Relaxed surfaces of SbTa3Zn4Sr8F4O20 (P-1)

Miller indices refer to the conventional cell with roughly a = 8.0 Å, b = 8.0 Å, c = 7.9 Å, alpha = 90.0°, beta = 90.0°, gamma = 90.2°. A slab's termination, or an adsorbate's site, needn't be the most stable one. Unless it was free, the lattice is the bulk crystal's, which may come from another functional.

A (010) slab (8 F, 40 O, 2 Sb, 16 Sr, 6 Ta and 8 Zn atoms), relaxed in r2SCAN+rVV10 with the first 32 atoms held:
80
Lattice="7.977 0 0 -0.0049 7.9797 0 0 0 31.3209" pbc="T T F"
F 7.776 5.958 13.323
O 3.78 1.959 13.409
O 5.979 0.215 13.546
O 5.973 3.706 13.549
Zn 0.038 3.955 13.669
Ta 4.027 3.955 13.669
Zn 0.036 7.945 13.669
Ta 4.025 7.945 13.669
O 2.081 4.205 13.789
O 2.075 7.696 13.792
O 4.274 5.952 13.929
F 0.278 1.953 14.015
Sr 6.064 1.953 15.544
O 4.148 0.262 15.612
O 4.147 3.65 15.607
Sr 2.132 1.963 15.662
O 7.911 4.238 15.709
Sr 1.937 5.952 15.659
O 7.884 7.626 15.716
Sr 5.99 5.928 15.769
F 3.824 5.947 17.271
O 7.768 1.955 17.377
O 1.992 0.211 17.497
O 2 3.7 17.529
Ta 0.052 3.944 17.648
Zn 4.041 3.944 17.648
Sb 0.05 7.934 17.648
Zn 4.038 7.934 17.648
O 6.081 4.188 17.768
O 6.089 7.677 17.8
O 0.313 5.933 17.92
F 4.257 1.941 18.026
O 0.004 7.551 7.719
O -0.002 4.363 7.756
Sr 1.804 5.901 7.834
F 4.009 5.14 7.887
Sr 6.201 5.918 7.873
O 7.974 1.939 9.506
Ta 0.025 3.871 9.585
O 2.115 7.695 9.577
Sb 0.04 7.936 9.588
O 2.013 4.096 9.658
O 6.002 4.128 9.738
O 5.923 7.689 9.687
Zn 4.003 3.994 9.769
Zn 4.011 0.004 9.872
O 0.023 5.946 9.987
F 4.036 1.991 10.131
O 0.125 0.242 11.538
Sr 1.961 2.022 11.588
Sr 6.112 1.987 11.626
O 0.099 3.695 11.618
O 3.939 4.32 11.736
Sr 1.889 5.927 11.734
Sr 6.006 5.917 11.669
O 3.939 7.559 11.761
O 0.179 0.344 19.56
Sr 6.046 1.939 19.649
Sr 2.209 1.96 19.576
O 0.144 3.559 19.569
O 3.965 4.194 19.728
Sr 2.154 5.936 19.698
Sr 5.915 5.927 19.679
O 3.962 7.675 19.714
F 0.056 5.925 21.152
O 4.062 1.942 21.338
Zn 0.077 3.947 21.467
Zn 0.073 7.899 21.458
O 6.118 0.166 21.643
O 2.005 0.141 21.745
O 6.109 3.722 21.656
O 2.006 3.737 21.751
Ta 4.043 3.958 21.762
O 4.081 5.935 21.798
Ta 4.035 7.911 21.752
Sr 5.902 1.94 23.524
O 4.083 0.363 23.57
Sr 2.244 1.939 23.581
O 4.08 3.515 23.579
F 0.074 1.941 24.312

A (010) slab (8 F, 40 O, 2 Sb, 16 Sr, 6 Ta and 8 Zn atoms), relaxed in r2SCAN+rVV10 with the first 33 atoms held:
80
Lattice="7.977 0 0 -0.0049 7.9797 0 0 0 29.7893" pbc="T T F"
O 3.907 4.261 11.846
O 3.905 7.648 11.841
Sr 1.99 5.957 11.91
F 7.776 5.958 13.439
O 3.78 1.959 13.524
O 5.979 0.215 13.662
O 5.973 3.706 13.664
Zn 0.038 3.955 13.784
Ta 4.027 3.955 13.784
Zn 0.036 7.945 13.784
Ta 4.025 7.945 13.784
O 2.081 4.205 13.905
O 2.075 7.696 13.907
O 4.274 5.952 14.045
F 0.278 1.953 14.13
O 4.148 0.262 15.728
Sr 6.064 1.953 15.659
O 4.147 3.65 15.722
Sr 2.132 1.963 15.777
O 7.911 4.238 15.824
Sr 1.937 5.952 15.774
O 7.884 7.626 15.832
Sr 5.99 5.928 15.885
F 3.824 5.947 17.387
O 7.768 1.955 17.492
O 1.992 0.211 17.612
O 2 3.7 17.645
Ta 0.052 3.944 17.764
Zn 4.041 3.944 17.764
Sb 0.05 7.934 17.764
Zn 4.038 7.934 17.764
O 6.081 4.188 17.883
O 6.089 7.677 17.915
O 4.099 3.731 7.748
O 4.019 0.115 7.762
O 0.009 4.302 7.835
O 7.93 7.713 7.818
Sr 5.724 1.881 7.944
Sr 2.241 1.999 7.907
Sr 1.919 6.06 7.949
Sr 5.809 5.913 7.99
O 7.616 1.992 9.539
F 3.629 5.945 9.637
O 1.935 0.322 9.701
O 1.949 3.619 9.729
Ta 0.012 3.969 9.751
Zn 3.99 3.957 9.762
Zn 3.967 7.933 9.785
Sb -0.004 7.972 9.768
O 6.055 4.291 9.885
O 6.043 7.633 9.88
O 0.36 5.97 10.028
F 4.311 1.952 10.144
O 0.106 0.276 11.717
Sr 2.02 1.996 11.723
O 0.112 3.71 11.732
Sr 6.127 1.978 11.828
Sr 5.928 5.949 11.801
O 0.32 5.934 18.037
F 4.237 1.94 18.305
O 0.175 0.192 19.699
O 0.145 3.722 19.711
Sr 2.017 1.957 19.839
O 3.953 4.307 19.801
O 3.944 7.559 19.789
Sr 6.199 1.94 19.944
Sr 6.117 5.931 19.852
Sr 1.939 5.934 19.961
O 4.038 1.94 21.477
F 0.022 5.933 21.529
Ta 4.039 3.994 21.612
Ta 4.033 7.878 21.599
Zn 0.071 3.903 21.731
O 5.98 3.913 21.695
O 5.98 7.945 21.67
Zn 0.068 7.952 21.733
O 2.117 3.951 21.817
O 2.112 7.906 21.807
F 0.066 1.933 21.869
O 4.08 5.935 22.016
